Relaxed surfaces of Ba4SbI5 (C2/m)

Miller indices refer to the conventional cell with roughly a = 22.0 Å, b = 5.1 Å, c = 10.0 Å, beta = 106.5°. A slab's termination, or an adsorbate's site, needn't be the most stable one. Unless it was free, the lattice is the bulk crystal's, which may come from another functional.

A (100) slab (8 Ba, 10 I and 2 Sb atoms), relaxed in r2SCAN:
20
Lattice="5.1008 0 0 0 9.7978 0 0 0 33.2364" pbc="T T F"
I 0 4.142 7.868
I 0 8.792 7.926
Ba 2.55 6.468 8.131
I 2.55 1.531 11.444
Ba 0 4.066 11.387
Sb 2.55 6.417 11.502
Ba 0 8.788 11.461
I 0 4.002 14.918
Ba 2.55 6.487 14.945
I 0 8.81 14.954
I 2.55 0.428 18.282
Ba 0 2.751 18.291
I 2.55 5.236 18.318
Sb 0 2.821 21.735
Ba 2.55 0.45 21.776
Ba 2.55 5.172 21.849
I 0 7.706 21.792
Ba 0 2.77 25.106
I 2.55 0.445 25.311
I 2.55 5.096 25.368

A (001) slab (16 Ba, 20 I and 4 Sb atoms), relaxed in r2SCAN:
40
Lattice="10.2016 0 0 2.5504 10.9323 0 0 0 34.3926" pbc="T T F"
I 10.197 1.557 8.064
I 2.531 5.806 9.271
I 7.672 5.822 9.274
Ba 2.389 2.456 10.272
Ba 7.812 2.467 10.273
I 5.09 9.987 11.347
I 10.21 9.996 11.353
Ba 5.097 6.382 11.471
Ba 10.207 6.423 11.526
Sb 5.099 3.088 12.458
Sb 10.203 3.144 12.617
Ba 7.646 10.792 13.644
Ba 2.554 10.789 13.71
I 2.574 7.205 13.843
I 7.631 7.2 13.832
Ba 2.591 3.792 14.799
Ba 7.61 3.793 14.797
I 2.571 0.498 15.913
I 7.629 0.498 15.901
I 10.201 4.629 17.181
I 5.101 4.655 17.211
I 2.529 8.785 18.48
I 7.673 8.786 18.492
Ba 2.509 5.491 19.593
Ba 7.693 5.491 19.595
I 2.527 2.078 20.549
I 7.671 2.083 20.56
Ba 5.098 9.426 20.683
Ba 10.207 9.423 20.748
Sb 5.099 6.14 21.775
Sb 10.203 6.196 21.935
Ba 5.095 2.86 22.867
Ba 10.205 2.902 22.922
I 2.561 10.229 23.046
I 7.643 10.219 23.04
Ba 2.712 6.827 24.121
Ba 7.49 6.817 24.119
I 2.57 3.478 25.121
I 7.63 3.461 25.118
I 5.105 7.726 26.328

A (20-1) slab (16 Ba, 20 I and 4 Sb atoms), relaxed in r2SCAN:
40
Lattice="10.2016 0 0 2.5504 12.1595 0 0 0 32.5161" pbc="T T F"
I 2.552 9.282 7.938
I 5.06 4.828 8.516
I 10.242 4.834 8.514
Ba 4.936 8.036 9.997
Ba 10.367 8.036 9.997
Ba 7.654 3.957 10.611
Ba 2.547 3.869 10.697
I 5.094 11.194 11.632
I 10.209 11.174 11.638
Sb 7.651 7.052 12.043
Sb 2.551 6.962 12.193
I 5.147 2.68 12.66
I 10.155 2.686 12.671
Ba 2.554 10.087 13.723
Ba 7.648 10.095 13.68
Ba 5.146 5.856 14.164
Ba 10.157 5.859 14.165
I 5.114 8.889 15.886
I 10.189 8.896 15.884
I 2.55 4.477 16.222
I 7.652 4.504 16.294
I 5.088 0.092 16.63
I 10.214 0.085 16.632
Ba 5.056 3.125 18.352
Ba 10.246 3.122 18.351
Ba 5.104 11.045 18.836
Ba 10.198 11.054 18.793
I 10.248 6.295 19.846
I 5.055 6.301 19.856
Sb 7.65 2.019 20.323
Sb 2.551 1.929 20.473
I 7.658 9.946 20.884
I 2.543 9.966 20.878
Ba 7.655 5.112 21.819
Ba 2.547 5.024 21.906
Ba 5.265 0.945 22.519
Ba 10.036 0.945 22.519
I 10.161 4.147 24.002
I 5.142 4.153 24
I 10.2 11.859 24.579

A (401) slab (12 Ba, 15 I and 3 Sb atoms), relaxed in r2SCAN with the first 17 atoms held:
30
Lattice="5.1008 0 0 2.5504 25.2748 0 0 0 32.2258" pbc="T T F"
Ba 2.55 11.836 12.943
Ba 5.101 3.656 13.103
I 5.101 14.108 13.927
I 2.55 5.996 14.102
I 2.55 23.159 14.277
Ba 5.101 8.337 15.102
Ba 2.55 0.157 15.262
I 5.101 18.69 15.942
Sb 2.55 10.464 16.113
I 5.101 2.238 16.284
Ba 2.55 20.771 16.964
Ba 5.101 12.591 17.124
I 5.101 23.043 17.948
I 2.55 14.931 18.123
I 5.101 6.819 18.298
Ba 5.101 17.271 19.123
Ba 2.55 9.092 19.283
I 5.101 0.604 7.92
Ba 2.55 2.787 8.975
I 5.101 4.936 9.736
Ba 2.55 24.691 11.212
I 5.101 9.783 11.806
Sb 2.55 1.425 12.027
Sb 2.55 19.411 20.035
I 5.101 11.109 20.345
Ba 5.101 21.678 21.314
I 2.55 23.85 21.762
I 5.101 15.709 22.273
Ba 2.55 17.939 23.068
I 5.101 19.855 24.362
